Relaxed structures: WRuB4

In WRuB4, one W atom in 4 was replaced by V, Mo or Hf. All runs used one cell of 24 atoms, in which the atoms and the lattice relaxed.

V substituting for W in WRuB4 (P-6m2), 1 in 4, relaxed in r2SCAN (VASP):
{"group": "P-6m2", "cell": {"a": 5.807, "c": 7.477}, "sites": [["B", "2g", 0, 0, 0.2941], ["B", "2i", "2/3", "1/3", 0.2086], ["B", "6n", 0.0006, 0.5003, 0.3001], ["B", "6n", 0.1654, 0.3308, 0.2084], ["Ru", "1f", "2/3", "1/3", 0.5], ["Ru", "3k", 0.1661, 0.3323, 0.5], ["V", "1a", 0, 0, 0], ["W", "3j", 0.0003, 0.5002, 0]]}

V substituting for W in WRuB4 (P-6m2), 1 in 4, relaxed in PBEsol (VASP):
{"group": "P-6m2", "cell": {"a": 5.775, "c": 7.46}, "sites": [["B", "2g", 0, 0, 0.2952], ["B", "2i", "2/3", "1/3", 0.2085], ["B", "6n", 0.0008, 0.5004, 0.3009], ["B", "6n", 0.1653, 0.3305, 0.2079], ["Ru", "1f", "2/3", "1/3", 0.5], ["Ru", "3k", 0.1661, 0.3322, 0.5], ["V", "1a", 0, 0, 0], ["W", "3j", 0.0004, 0.5002, 0]]}

Mo substituting for W in WRuB4 (P-6m2), 1 in 4, relaxed in r2SCAN (VASP):
{"group": "P-6m2", "cell": {"a": 5.832, "c": 7.494}, "sites": [["B", "2g", 0, 0, 0.3002], ["B", "2i", "2/3", "1/3", 0.209], ["B", "6n", 0.1666, 0.3333, 0.209], ["B", "6n", 0.5001, 0.0001, 0.3003], ["Mo", "1a", 0, 0, 0], ["Ru", "1f", "2/3", "1/3", 0.5], ["Ru", "3k", 0.1665, 0.333, 0.5], ["W", "3j", 0.0009, 0.5004, 0]]}

Mo substituting for W in WRuB4 (P-6m2), 1 in 4, relaxed in PBEsol (VASP):
{"group": "P-6m2", "cell": {"a": 5.801, "c": 7.477}, "sites": [["B", "2g", 0, 0, 0.3009], ["B", "2i", "2/3", "1/3", 0.2089], ["B", "6n", 0.1665, 0.3331, 0.2086], ["B", "6n", 0.5, 0.0001, 0.3012], ["Mo", "1a", 0, 0, 0], ["Ru", "1f", "2/3", "1/3", 0.5], ["Ru", "3k", 0.1665, 0.333, 0.5], ["W", "3j", 0.0008, 0.5004, 0]]}

Hf substituting for W in WRuB4 (P-6m2), 1 in 4, relaxed in r2SCAN (VASP):
{"group": "P-6m2", "cell": {"a": 5.861, "c": 7.588}, "sites": [["B", "2g", 0, 0, 0.3056], ["B", "2i", "2/3", "1/3", 0.2065], ["B", "6n", 0.1694, 0.3387, 0.2168], ["B", "6n", 0.5007, 0.0013, 0.3002], ["Hf", "1a", 0, 0, 0], ["Ru", "1f", "2/3", "1/3", 0.5], ["Ru", "3k", 0.1684, 0.3368, 0.5], ["W", "3j", 0.5001, 0.0001, 0]]}

Hf substituting for W in WRuB4 (P-6m2), 1 in 4, relaxed in PBEsol (VASP):
{"group": "P-6m2", "cell": {"a": 5.827, "c": 7.569}, "sites": [["B", "2g", 0, 0, 0.3063], ["B", "2i", "2/3", "1/3", 0.2064], ["B", "6n", 0.1693, 0.3386, 0.2162], ["B", "6n", 0.5007, 0.0015, 0.3011], ["Hf", "1a", 0, 0, 0], ["Ru", "1f", "2/3", "1/3", 0.5], ["Ru", "3k", 0.1683, 0.3366, 0.5], ["W", "3j", 0.0002, 0.5001, 0]]}
